Relaxed structures: HfIn on amorphous HfO2

The learned potential PET-MAD made the oxide and the electrode by melting and quenching. DFT then relaxed the atoms toward forces of 0.1 eV/Å.

A periodic stack of oxide and electrode (Hf67In25O84), relaxed in r2SCAN:
176
Lattice="10.5 0 0 0 10.5 0 0 0 25.9407" pbc="T T T"
O 8.611 3.22 0.108
Hf 3.632 5.834 0.153
Hf 5.098 0.267 0.394
O 1.019 2.327 0.859
O 6.662 9.322 0.879
Hf 6.627 7.178 0.972
O 10.4 7.873 1.112
O 0.442 4.849 1.472
O 5.288 5.77 1.496
O 8.762 0.896 1.581
O 3.153 4.343 1.626
O 2.901 6.958 1.716
O 4.292 9.582 1.839
O 1.563 9.987 1.803
Hf 10.069 9.765 1.958
O 5.642 1.272 2.14
O 8.269 6.618 2.155
Hf 1.639 3.382 2.544
Hf 10.237 6.37 2.513
O 6.205 7.736 2.917
Hf 2.765 8.77 2.883
Hf 6.381 9.739 2.968
Hf 4.022 5.572 3.109
O 8.493 9.042 3.186
Hf 8.719 1.977 3.391
O 10.336 3.224 3.474
O 0.894 7.683 3.588
O 10.211 0.366 3.697
O 2.576 1.928 3.704
Hf 4.607 1.884 3.768
O 4.967 3.915 3.879
O 2.254 4.873 4.04
O 7.381 0.69 4.18
O 9.306 5.702 4.229
Hf 7.785 7.189 4.21
O 3.934 7.328 4.163
O 7.725 3.494 4.289
O 4.832 10.399 4.287
O 2.084 9.669 4.674
O 6.862 8.948 5.147
Hf 1.038 1.141 5.213
O 6.286 6.105 5.211
Hf 8.779 10.057 5.313
O 9.456 1.797 5.417
Hf 9.595 3.983 5.431
O 9.332 8.078 5.428
Hf 6.219 4.028 5.644
Hf 0.906 8.267 5.597
O 5.428 2.037 5.655
O 1.068 3.142 5.831
Hf 2.068 4.879 6.131
Hf 4.516 7.138 6.092
Hf 5.751 10.425 6.108
O 2.439 6.94 6.218
O 0.138 10.1 6.232
O 4.209 4.859 6.445
O 0.162 5.461 6.461
O 8.033 4.023 6.795
O 4.658 8.95 6.776
O 7.655 0.102 7.056
In 2.307 1.228 8.189
Hf 4.506 4.469 8.464
In 10.027 6.075 8.494
Hf 7.474 3.76 8.728
In 6.561 6.655 8.69
In 1.062 8.526 8.757
Hf 7.959 0.497 8.992
In 1.798 4.549 9.397
In 10.201 2.39 9.498
In 5.152 1.718 9.745
In 3.652 7.057 9.687
Hf 8.765 7.784 10.398
In 5.957 9.081 10.415
Hf 3.17 9.883 10.473
In 10.482 10.274 10.756
Hf 2.446 2.268 11.24
Hf 9.717 4.808 11.229
In 7.392 2.59 11.597
In 6.727 5.754 11.554
Hf 1.294 7.163 11.794
In 3.703 5.048 11.911
In 7.719 9.723 12.498
Hf 10.249 1.99 12.746
Hf 4.002 8.027 12.99
Hf 1.831 9.957 13.043
Hf 4.813 0.452 13.068
Hf 9.278 7.065 13.371
Hf 1.149 4.763 13.812
In 5.237 3.476 13.959
In 8.825 4.234 14.155
In 2.558 2.096 14.328
Hf 7.572 1.482 14.435
Hf 9.82 10.03 14.489
In 6.762 6.224 14.827
Hf 1.344 7.507 15.044
Hf 6.404 9.3 15.258
Hf 3.302 9.787 15.581
Hf 10.464 2.298 15.792
In 4.14 7.062 16.106
Hf 5.318 1.401 16.512
In 8.953 7.844 16.519
In 7.916 3.311 16.857
In 5.409 4.542 16.955
Hf 2.497 4.615 17.048
Hf 10.168 5.224 17.048
Hf 8.298 0.31 17.091
In 2.45 1.647 17.227
In 0.612 9.984 17.193
Hf 6.359 7.422 18.113
In 1.556 7.475 18.205
O 5.614 1.547 18.575
O 8.153 0.238 19.152
O 10.054 4.997 19.162
Hf 4.097 2.67 19.44
O 2.838 4.511 19.373
Hf 0.925 3.464 19.55
O 5.945 8.892 19.491
O 4.998 6.641 19.823
O 7.498 6.749 19.757
Hf 6.317 0.283 19.975
Hf 9.941 0.123 20.075
O 10.081 2.134 20.285
O 2.391 2.133 20.35
O 5.161 3.962 20.647
Hf 9.132 6.032 20.584
O 1.363 10.139 20.568
O 9.661 8.654 20.834
O 4.542 0.877 20.887
Hf 3.781 5.584 20.923
Hf 6.21 7.697 21.188
O 8.48 4.232 21.313
O 7.03 1.635 21.359
Hf 1.198 8.236 21.41
Hf 2.755 0.567 21.657
O 0.776 3.869 21.678
O 2.196 6.518 21.696
Hf 6.66 3.523 21.878
O 6.772 9.613 21.884
O 9.527 0.498 22.09
O 10.285 6.437 22.222
O 2.965 9.118 22.231
O 7.861 7.176 22.314
Hf 9.707 2.603 22.355
O 4.788 7.112 22.446
O 3.278 4.405 22.653
Hf 8.902 9.072 22.8
Hf 1.326 5.25 23.118
O 0.421 8.859 23.19
Hf 6.459 0.728 23.285
O 5.356 2.537 23.26
O 2.381 1.429 23.44
O 6.925 4.83 23.383
O 7.911 2.44 23.539
O 9.832 4.253 23.697
Hf 8.668 6.054 23.917
Hf 3.87 8.31 23.957
Hf 3.59 3.038 24.147
O 8.011 10.329 24.152
O 5.039 10.043 24.253
O 10.451 1.916 24.478
O 2.459 6.842 24.531
O 9.016 7.943 24.526
O 1.979 4.128 24.849
O 0.103 6.03 24.941
Hf 6.802 3.754 25.068
Hf 0.576 8.06 25.144
O 2.311 9.37 25.056
O 4.807 4.206 25.309
Hf 1.599 0.767 25.427
O 6.558 1.547 25.446
O 4.938 7.331 25.431
Hf 8.736 1.18 25.5
O 7.538 5.702 25.602
Hf 0.054 3.863 25.661
O 3.523 1.487 25.76
O 10.287 10.178 25.791

A periodic stack of oxide and electrode (Hf67In25O84), relaxed in r2SCAN:
176
Lattice="10.5 0 0 0 10.5 0 0 0 26.5713" pbc="T T T"
O 4.58 1.191 0.287
Hf 5.332 3.136 0.297
O 6.628 8.929 0.268
Hf 7.579 0.194 0.362
O 9.269 8.19 0.472
O 7.098 2.09 0.788
O 0.971 5.856 1.009
Hf 2.409 7.487 1.047
O 3.794 9.154 1.122
O 9.206 0.104 1.582
O 9.637 3.349 1.605
O 2.339 1.005 1.783
Hf 0.354 1.474 1.944
O 4.067 3.082 1.914
O 6.189 4.226 1.885
O 4.071 6.625 1.942
O 6.942 6.925 1.859
Hf 5.435 8.312 1.969
O 6.218 10.3 2.302
Hf 4.332 0.991 2.362
O 1.336 8.5 2.379
Hf 7.847 3.179 2.511
Hf 9.857 8.678 2.493
Hf 0.112 4.955 2.744
O 9.439 6.68 2.697
Hf 4.355 4.807 2.988
O 2.172 4.898 3.28
O 0.299 0.155 3.534
O 0.563 2.836 3.554
O 8.505 4.644 3.73
O 8.332 1.709 3.805
Hf 7.521 6.604 3.813
O 3.662 10.279 3.78
O 8.265 8.822 3.888
O 5.518 1.63 3.978
O 5.796 8.05 3.98
O 5.89 5.383 4.22
Hf 7.027 0.097 4.267
Hf 1.867 9.547 4.534
O 2.979 7.708 4.588
O 0.203 8.166 4.565
O 3.932 3.796 4.721
O 0.287 5.305 4.868
Hf 1.87 3.731 5.037
Hf 10.137 1.311 5.149
O 2.219 1.728 5.288
Hf 4.207 1.175 5.585
O 8.545 0.09 5.729
O 8.427 6.768 5.663
Hf 1.527 6.866 5.713
Hf 4.585 8.328 5.697
O 5.729 10.124 5.719
Hf 9.305 8.686 5.922
O 10.318 3.064 6.046
Hf 9.097 4.709 6.031
Hf 5.409 4.375 6.126
O 7.318 4.001 6.187
O 3.206 9.888 6.203
O 0.506 10.202 6.178
O 2.444 5.178 6.525
O 4.973 6.484 6.487
O 4.926 2.511 6.763
O 0.152 7.693 7.192
Hf 1.856 9.125 7.582
Hf 3.562 6.286 7.975
In 9.688 4.257 8.881
In 3.021 1.121 9.132
In 5.518 4.247 9.206
Hf 10.13 7.246 9.175
In 4.402 8.787 9.421
In 7.88 9.274 9.62
In 1.843 5.169 10.066
In 0.217 10.051 10.185
In 5.967 0.884 10.502
Hf 8.781 1.95 10.521
In 7.307 6.497 10.528
Hf 1.002 2.467 11.109
Hf 2.071 7.871 11.316
In 3.873 2.984 11.481
Hf 4.53 5.928 11.54
Hf 9.651 4.999 11.663
Hf 6.783 3.657 11.943
In 3.082 0.127 12.047
Hf 5.395 8.815 12.23
Hf 9.51 7.899 12.264
Hf 7.963 10.448 12.796
Hf 1.814 5.011 13.009
Hf 0.24 0.018 13.234
Hf 9.528 2.725 13.367
Hf 6.889 6.434 13.538
Hf 5.583 1.321 13.653
In 2.187 2.198 14.147
Hf 4.626 4.154 14.167
Hf 4.067 7.04 14.177
In 1.275 7.829 14.162
In 9.614 5.729 14.658
Hf 3.328 9.924 14.927
Hf 6.256 9.245 15.059
In 7.346 3.731 15.204
Hf 9.226 8.635 15.421
Hf 8.394 0.993 15.622
In 2.344 5.036 16.091
In 0.711 0.307 16.301
In 10.28 3.427 16.466
In 5.307 1.395 16.596
Hf 7.037 6.376 16.619
In 1.675 7.853 17.096
In 4.564 7.853 17.128
In 5.107 4.281 17.244
In 7.521 9.105 17.754
In 9.703 6.661 17.862
In 3.192 10.45 17.956
Hf 8.775 4.151 19.258
O 8.975 2.17 19.449
Hf 6.163 6.279 19.698
O 6.923 10.027 19.695
O 2.042 2.177 20.212
O 5.784 2.356 20.447
Hf 7.468 1.247 20.465
Hf 3.833 1.466 20.506
O 7.284 4.678 20.461
O 4.67 7.632 20.498
O 4.737 5.137 20.585
O 10.164 4.106 20.704
O 0.336 -0.001 20.763
O 1.944 5.82 20.797
Hf 0.24 1.993 20.947
O 7.229 7.522 20.876
Hf 5.787 9.196 21.219
O 4.103 10.247 21.303
O 9.938 7.341 21.531
Hf 3.498 6.504 21.687
Hf 5.568 3.857 21.915
Hf 0.352 5.573 21.898
O 8.899 1.49 21.964
O 6.655 0.38 22.128
Hf 0.345 9.111 22.066
O 3.961 2.544 22.284
O 2.057 8.02 22.345
Hf 8.107 7.328 22.682
O 0.988 2.353 22.828
O 3.986 4.848 22.977
O 6.334 8.493 23.049
O 9.042 5.478 23.071
O 9.063 9.153 23.084
O 6.459 5.507 23.284
O 6.753 2.896 23.373
O 1.474 5.065 23.504
Hf 7.755 1.115 23.635
O 4.133 7.288 23.654
Hf 2.683 3.285 23.755
O 0.843 9.923 23.947
Hf 7.976 4.347 24.335
Hf 2.391 8.146 24.372
O 9.031 2.647 24.473
O 0.394 7.258 24.478
Hf 0.326 1.651 24.73
Hf 4.886 5.61 24.692
O 2.514 1.526 24.811
O 8.063 7.738 24.815
Hf 5.66 8.875 24.88
O 6.529 0.225 25.029
O 3.783 9.54 24.968
Hf 9.864 8.864 25.15
O 9.021 0.275 25.295
O 0.991 3.504 25.368
O 4.043 3.859 25.394
Hf 0.699 5.453 25.551
O 2.673 6.519 25.701
O 6.534 4.64 25.792
O 9.11 5.402 25.857
O 5.676 7.046 25.855
O 1.56 8.896 26.227
Hf 2.717 0.259 26.375
O 0.71 0.971 26.562
Hf 7.714 6.796 26.558

A periodic stack of oxide and electrode (Hf67In25O84), relaxed in r2SCAN:
176
Lattice="10.5 0 0 0 10.5 0 0 0 26.5442" pbc="T T T"
O 6.159 0.9 0.023
Hf 2.585 10.058 0.023
O 0.877 0.605 0.144
Hf 0.974 4.232 0.404
O 7.565 3.033 0.656
Hf 5.796 9.548 0.874
O 6.819 5.505 1.126
O 9.367 6.199 1.147
O 4.514 2.843 1.272
O 10.041 3.135 1.278
O 1.581 6.119 1.267
Hf 9.982 0.862 1.536
O 4.159 6.177 1.604
O 7.185 8.043 1.579
O 3.749 0.217 1.654
O 1.901 8.959 1.715
O 9.668 9.297 1.734
Hf 6.301 1.926 1.783
O 2.212 3.798 2.041
Hf 8.446 4.422 1.981
Hf 0.298 7.629 2.04
O 7.117 0.054 2.145
O 4.867 8.547 2.447
O 1.195 1.16 2.635
Hf 5.903 6.711 2.571
Hf 3.215 2.149 2.858
O 7.796 2.653 3.108
Hf 2.93 5.427 3.114
Hf 3.152 9.277 3.292
Hf 8.111 9.291 3.353
O 5.187 1.566 3.474
O 7.061 5.19 3.518
O 2.109 7.294 3.489
O 9.702 4.935 3.607
O 9.45 0.452 3.659
O 9.732 7.668 3.849
O 3.989 3.786 4.106
O 4.684 6.225 4.235
O 7.061 7.75 4.198
O 3.066 0.612 4.286
Hf 0.846 0.774 4.607
O 1.61 2.71 4.677
O 1.378 9.303 4.667
O 7.144 0.001 4.833
Hf 8.401 6.214 4.804
Hf 8.085 1.803 4.887
O 1.728 5.253 4.908
O 4.583 9.173 5.045
Hf 6.046 4.296 5.184
Hf 5.018 0.687 5.318
Hf 10.431 3.976 5.345
Hf 1.158 7.323 5.384
O 8.28 4.008 5.506
O 9.939 1.965 5.638
O 6.297 2.356 5.707
Hf 5.096 7.418 5.883
O 6.737 6.065 6.045
Hf 2.88 3.706 6.08
O 9.984 6.147 6.157
O 3.081 7.205 6.256
O 3.717 1.849 6.507
O 4.684 4.585 6.614
O 1.02 3.869 7.052
In 0.718 9.258 7.724
Hf 2.717 6.956 8.245
In 6.062 10.147 8.232
Hf 9.98 6.678 8.277
Hf 3.607 1.738 8.571
Hf 4.579 4.581 8.678
Hf 1.535 4.077 8.961
In 7.828 4.712 8.98
In 9.222 2.16 9.274
Hf 6.109 7.398 9.438
Hf 8.84 9.473 9.403
In 3.579 9.296 9.78
Hf 1.147 0.606 9.856
Hf 6.168 2.226 10.211
Hf 0.864 7.821 10.733
In 3.679 6.478 11.053
Hf 3.592 3.459 11.331
In 9.691 4.937 11.366
In 6.376 9.96 11.375
Hf 6.327 4.898 11.515
Hf 8.294 7.509 11.52
Hf 3.244 0.673 12.038
In 0.861 2.551 12.08
In 9.954 9.968 12.106
Hf 8.443 2.116 12.415
Hf 1.554 5.66 12.981
Hf 5.626 2.226 13.209
Hf 5.764 7.59 13.257
In 2.042 8.736 13.397
In 4.41 5.019 13.867
Hf 7.741 10.019 14.109
In 7.551 5.171 14.224
Hf 9.737 7.536 14.262
In 4.648 10.183 14.424
Hf 2.578 2.874 14.482
Hf 10.209 3.88 14.494
Hf 0.091 0.75 14.668
Hf 8.001 2.14 15.44
In 3.859 7.375 15.713
In 1.233 5.827 15.978
In 6.971 7.859 16.005
In 5.024 2.871 16.204
In 1.147 8.811 16.378
In 2.898 0.744 16.713
Hf 8.841 10.124 17
In 9.005 4.639 17.198
In 5.831 10.332 17.245
In 0.193 2.103 17.403
In 9.387 7.329 17.743
In 7.318 2.292 18.212
O 4.346 4.43 19.832
O 1.048 6.551 20.047
O 3.972 7.96 19.96
O 0.727 10.027 20.236
O 6.942 2.74 20.275
O 6.562 6.341 20.357
O 9.404 4.506 20.537
O 1.851 3.037 20.722
Hf 4.504 6.216 20.738
Hf 0.826 4.776 20.858
Hf 0.475 8.206 20.93
O 8.977 8.293 20.903
Hf 0.626 1.277 21.035
Hf 7.522 4.554 21.012
O 6.227 9.89 21.107
Hf 4.088 9.385 21.332
O 3.045 0.634 21.366
O 9.178 1.274 21.432
Hf 3.897 3.348 21.387
Hf 7.149 8.075 21.39
Hf 7.159 1.408 21.872
O 2.842 5.264 21.883
O 2.199 8.652 22.132
O 5.088 1.895 22.241
O 5.368 4.782 22.198
O 5.063 7.572 22.29
O 7.918 5.899 22.645
O 7.492 3.304 22.772
O 0.461 4.718 22.839
O 0.075 7.366 22.869
O 1.234 1.567 23.004
O 7.191 8.557 23.348
Hf 3.322 1.078 23.383
O 4.449 9.851 23.38
O 3.347 3.252 23.619
O 7.457 0.714 23.845
Hf 6.495 4.846 23.872
Hf 2.239 4.973 23.877
Hf 9.594 5.895 23.936
Hf 1.374 8.468 23.974
O 10.23 9.911 23.998
Hf 5.326 8.239 24.216
O 2.948 6.919 24.303
O 2.132 10.25 24.518
Hf 8.412 9.564 24.672
Hf 0.327 1.336 24.797
O 9.456 2.713 24.778
O 5.85 3.314 25.044
O 5.853 6.423 25.028
O 9.11 7.596 25.122
O 8.14 5.134 25.181
O 0.651 5.447 25.247
Hf 7.643 2.148 25.348
O 3.735 1.143 25.514
O 1.669 2.869 25.673
O 6.78 8.764 25.792
Hf 4.032 3.019 25.874
O 3.15 4.892 25.872
O 1.562 8.219 26.011
O 8.883 0.568 26.132
O 4.226 8.622 26.185
Hf 7.678 6.802 26.384
Hf 3.026 6.837 26.47

A periodic stack of oxide and electrode (Hf67In25O84), relaxed in r2SCAN:
176
Lattice="10.5 0 0 0 10.5 0 0 0 25.6056" pbc="T T T"
O 5.163 0.475 0.007
Hf 5.962 4.407 0.023
O 9.346 8.393 0.041
Hf 3.597 1.998 0.194
Hf 3.726 7.2 0.318
Hf 7.648 7.193 0.48
O 1.649 1.424 0.609
O 7.526 10.307 0.92
O 9.47 6.105 1
O 9.43 2.991 1.056
O 1.918 6.53 1.216
O 5.722 7.835 1.155
O 3.421 9.041 1.186
O 5.65 2.914 1.44
Hf 7.587 1.903 1.523
O 7.062 5.409 1.555
O 4.415 5.629 1.591
O 0.938 9.539 1.634
Hf 5.399 9.881 1.654
O 3.101 3.417 1.769
Hf 9.432 9.56 1.905
O 3.776 0.952 2.1
Hf 9.156 4.627 2.277
O 8.086 8.041 2.383
Hf 2.552 5.163 2.538
O 9.008 0.797 2.779
O 6.213 0.942 2.91
Hf 2.446 10.113 2.907
O 7.869 3.205 3.024
O 0.563 4.382 3.034
Hf 4.477 2.621 3.201
Hf 5.809 5.848 3.157
O 4.61 9.492 3.561
O 1.43 1.135 3.779
O 8.107 5.598 3.949
O 9.906 9.015 3.897
O 3.716 6.257 3.968
O 5.718 4.126 4.129
O 2.88 3.877 4.27
Hf 1.001 2.916 4.444
Hf 8.135 7.781 4.384
O 6.095 7.335 4.463
O 2.311 8.926 4.594
Hf 9.039 0.59 4.819
O 4.311 1.594 4.834
Hf 5.788 0.319 4.935
O 9.575 2.653 4.91
O 7.56 9.653 4.88
Hf 7.632 3.622 5.056
Hf 4.233 8.143 5.13
O 1.214 6.493 5.311
O 7.282 1.667 5.442
Hf 0.579 8.611 5.675
Hf 2.802 5.366 5.807
O 9.373 7.37 5.886
O 10.315 10.366 6.108
O 5.049 9.509 6.215
O 1.171 3.906 6.277
Hf 10.222 5.659 6.604
O 3.925 6.824 6.634
O 8.419 4.607 6.674
O 1.751 5.839 7.754
In 4.861 3.891 7.951
Hf 1.84 3.801 8.296
In 3.309 1.339 8.521
Hf 7.69 4.406 8.63
In 2.083 9.271 8.632
Hf 3.612 6.501 8.746
Hf 0.41 6.839 9.145
In 5.469 9.053 9.118
In 8.788 1.607 9.206
In 7.651 7.174 9.591
In 5.939 2.055 9.955
In 10.212 4.116 10.142
In 9.412 9.387 10.057
Hf 0.962 1.14 10.581
Hf 3.087 3.215 10.965
Hf 5.639 5.119 11.124
Hf 3.881 0.093 11.198
In 4.266 7.708 11.52
Hf 1.92 5.975 11.562
Hf 1.388 8.832 11.604
Hf 7.051 10.245 11.649
Hf 8.011 3.128 11.917
Hf 9.215 5.98 12.326
In 5.158 2.373 12.847
In 0.756 3.523 12.796
In 6.73 7.559 12.982
In 9.543 0.897 13.09
Hf 2.131 0.874 13.448
Hf 3.581 4.921 13.702
Hf 6.563 4.686 14.054
In 10.466 8.873 14.108
In 5.077 10.209 14.056
Hf 2.936 8.231 14.255
Hf 0.928 6.111 14.467
Hf 7.276 1.806 14.93
Hf 9.234 3.886 14.859
Hf 7.795 9.548 15.033
Hf 8.528 6.651 15.361
In 1.654 3.321 15.76
In 5.567 6.891 15.752
In 4.586 3.016 15.95
Hf 9.991 0.986 16.262
In 2.441 0.548 16.495
In 2.92 6.027 16.705
Hf 0.754 8.487 16.863
In 5.714 0.465 17.014
Hf 7.137 4.435 17.317
In 10.285 5.377 17.3
In 3.951 8.721 17.269
In 7.652 8.261 17.675
O 9.704 1.335 18.192
O 0.689 8.707 18.874
O 7.883 3.55 19.137
O 6.216 5.475 19.131
Hf 0.62 0.247 19.252
Hf 7.976 1.54 19.327
Hf 4.214 5.965 19.46
O 6.816 9.139 19.622
O 5.98 1.149 19.653
O 3.698 3.875 19.716
O 4.244 7.96 19.7
O 2.166 5.794 19.846
Hf 0.471 6.913 19.902
O 8.913 7.248 20.059
O 3.362 0.701 20.151
O 9.207 10.402 20.153
Hf 7.963 5.359 20.374
Hf 4.91 9.72 20.408
O 0.542 2.178 20.496
Hf 1.704 3.879 20.502
Hf 4.692 2.391 20.646
O 10.134 5.067 20.691
Hf 7.949 8.674 21.14
O 1.033 10.335 21.219
O 8.119 1.795 21.358
O 7.069 6.773 21.643
O 1.12 7.593 21.58
O 2.985 2.76 21.907
O 5.749 3.444 21.948
Hf 9.947 0.964 21.952
O 4.091 6.229 22.142
O 6.057 9.017 22.094
O 3.473 9.314 22.079
Hf 2.589 0.699 22.175
O 4.822 0.883 22.157
O 8.105 4.45 22.178
O 1.5 4.629 22.339
O 9.025 9.722 22.662
Hf 10 4.794 22.84
Hf 2.627 7.596 22.769
Hf 7.275 2.698 23.008
Hf 5.879 6.935 23.267
O 9.551 2.631 23.351
O 0.882 0.927 23.504
Hf 3.296 4.408 23.49
O 9.86 6.62 23.483
O 6.995 0.731 23.732
Hf 5.137 10.139 23.702
O 3.163 0.374 24.242
O 4.365 8.179 24.174
O 2.355 6.125 24.312
O 1.507 8.374 24.437
O 6.935 8.453 24.441
O 4.685 3.179 24.51
Hf 8.31 9.933 24.53
O 4.717 5.674 24.578
O 7.123 5.896 24.584
O 2.22 3.203 24.663
O 0.117 4.593 24.812
Hf 0.25 2.582 25.107
O 7.343 3.073 25.069
Hf 0.386 6.637 25.175
Hf 1.346 10.201 25.225
O 9.866 0.433 25.467

A periodic stack of oxide and electrode (Hf67In25O84), relaxed in r2SCAN:
176
Lattice="10.5 0 0 0 10.5 0 0 0 26.8761" pbc="T T T"
Hf 5.954 3.772 0.047
Hf 1.146 1.152 0.196
Hf 10.477 8.325 0.582
O 9.685 1.812 0.7
O 7.831 4.966 0.67
Hf 7.809 0.878 0.784
O 5.772 1.731 1.018
O 1.283 9.815 1.106
O 9.052 9.645 1.307
O 10.303 4.332 1.45
O 1.502 7.358 1.594
O 6.865 7.114 1.748
O 2.338 5.002 1.765
O 4.025 9.3 1.752
O 5.673 4.349 1.978
O 1.24 1.957 2.135
O 9.568 7.135 2.058
O 6.746 9.923 2.106
O 7.867 2.39 2.344
Hf 9.865 2.814 2.708
Hf 7.357 5.309 2.702
Hf 0.754 5.714 2.705
Hf 8.145 8.468 2.773
Hf 2.284 8.82 2.769
Hf 5.656 2.516 2.948
O 4.04 1.058 3.067
Hf 5.224 9.961 3.429
O 9.219 4.73 3.614
Hf 2.37 2.005 3.745
O 1.421 10.36 3.786
O 1.12 3.765 4.002
O 4.014 3.263 4.107
O 1.242 7.314 4.112
O 7.723 6.721 4.172
O 6.307 1.137 4.325
O 6.683 3.851 4.318
O 3.789 8.711 4.257
O 9.042 9.413 4.343
O 9.438 1.912 4.542
O 6.264 8.955 4.884
Hf 0.001 0.203 5.156
O 4.989 5.971 5.322
Hf 7.568 2.189 5.549
Hf 8.818 5.513 5.49
O 1.511 1.694 5.561
Hf 4.772 4.076 5.734
Hf 4.709 7.751 5.907
O 0.315 5.421 5.976
Hf 0.925 7.457 6.072
Hf 7.92 8.819 6.127
Hf 1.189 3.605 6.229
O 9.25 7.315 6.302
O 8.354 0.433 6.532
O 8.393 3.873 6.47
O 0.438 9.345 6.456
O 2.991 4.054 6.609
O 2.814 7.492 6.61
O 5.975 2.791 6.701
O 6.505 7.607 7.023
Hf 8.242 0.134 8.61
In 7.113 3.593 8.551
In 3.411 7.543 8.929
In 0.163 2.619 8.973
Hf 6.542 7.968 8.986
In 5.49 0.516 9.535
In 2.63 10.477 9.618
In 9.405 7.963 9.726
In 5.153 5.311 9.939
In 1.826 5.012 10.419
Hf 8.2 2.175 10.827
Hf 0.031 0.114 10.932
Hf 9.113 5.238 10.866
Hf 3.436 2.45 11.157
Hf 1.527 7.83 11.267
In 7.63 9.627 11.438
In 4.526 8.586 11.579
Hf 0.422 2.78 12.02
In 5.992 3.703 12.286
Hf 6.834 6.707 12.563
Hf 5.366 0.643 12.771
Hf 3.741 5.715 12.755
Hf 9.622 7.842 12.888
Hf 2.152 0.178 13.018
Hf 8.888 0.981 13.422
Hf 8.694 4.068 13.664
Hf 0.875 5.189 13.681
Hf 3.492 2.981 14.068
In 1.825 7.838 14.198
Hf 4.61 8.354 14.535
Hf 7.365 9.124 14.506
In 6.46 2.133 14.986
Hf 0.743 2.2 15.02
Hf 5.731 5.238 14.95
In 10.331 9.763 15.189
In 8.483 6.53 15.504
Hf 2.929 5.559 15.832
In 3.208 0.605 15.899
In 10.337 4.41 16.534
In 8.637 1.293 16.946
Hf 0.493 7.341 16.882
In 5.777 10.185 16.865
In 4.54 3.392 17.133
In 7.476 4.021 17.191
In 5.909 7.137 17.179
In 3.135 8.405 17.323
Hf 8.296 8.789 17.83
In 0.643 10.346 17.82
Hf 2.128 2.339 18.279
In 1.6 5.216 18.63
O 7.147 4.792 19.37
O 8.355 8.372 19.827
O 2.462 1.776 20.192
Hf 7.208 6.573 20.201
O 5.323 7.014 20.506
O 7.054 1.454 20.65
Hf 1.621 10.322 20.698
O 9.205 3.455 20.798
O 1.429 8.345 20.764
Hf 7.242 3.479 20.945
O 10.009 10.133 20.879
O 9.472 6.239 21.011
O 6.103 9.549 21.09
O 3.65 10.016 21.053
O 5.002 2.901 21.194
Hf 0.169 4.593 21.29
Hf 10.073 8.101 21.372
Hf 8.054 10.369 21.417
O 2.506 4.907 21.497
Hf 5.232 0.853 21.607
Hf 4.528 8.312 21.686
Hf 3.054 3.004 21.8
O 7.056 5.473 21.891
O 0.957 2.8 22.234
O 1.429 0.03 22.735
O 8.243 8.776 22.702
O 8.979 0.966 22.946
O 3.86 1.434 23.035
O 7.402 3.305 22.97
O 6.62 0.476 23.114
O 2.955 7.721 23.192
O 0.556 5.462 23.255
O 0.155 8.063 23.304
Hf 2.614 5.627 23.368
O 4.753 5.893 23.396
O 5.242 8.768 23.511
Hf 0.202 1.531 23.57
O 3.017 3.682 23.835
Hf 6.616 5.095 23.792
Hf 1.683 9.102 24.25
Hf 7.063 9.215 24.311
Hf 7.554 1.89 24.424
O 6.871 7.126 24.451
Hf 10.025 6.604 24.684
O 9.515 2.652 24.759
O 5.804 3.28 24.778
Hf 4.603 7.325 24.914
Hf 4.046 2.199 24.951
O 8.421 5.231 25.021
O 0.77 0.299 25.199
O 5.401 0.724 25.368
O 2.971 6.084 25.412
O 3.372 8.97 25.522
O 7.904 0.127 25.635
O 0.84 7.956 25.66
O 5.667 5.652 26.019
O 0.322 5.444 26.077
O 8.889 7.772 26.065
O 5.885 8.513 26.224
O 1.163 3.052 26.277
O 7.627 2.673 26.391
Hf 9.516 3.827 26.435
O 3.099 1.05 26.463
O 3.936 3.568 26.567
Hf 7.246 6.779 26.623
Hf 2.255 4.701 26.734
Hf 4.484 10.071 26.752
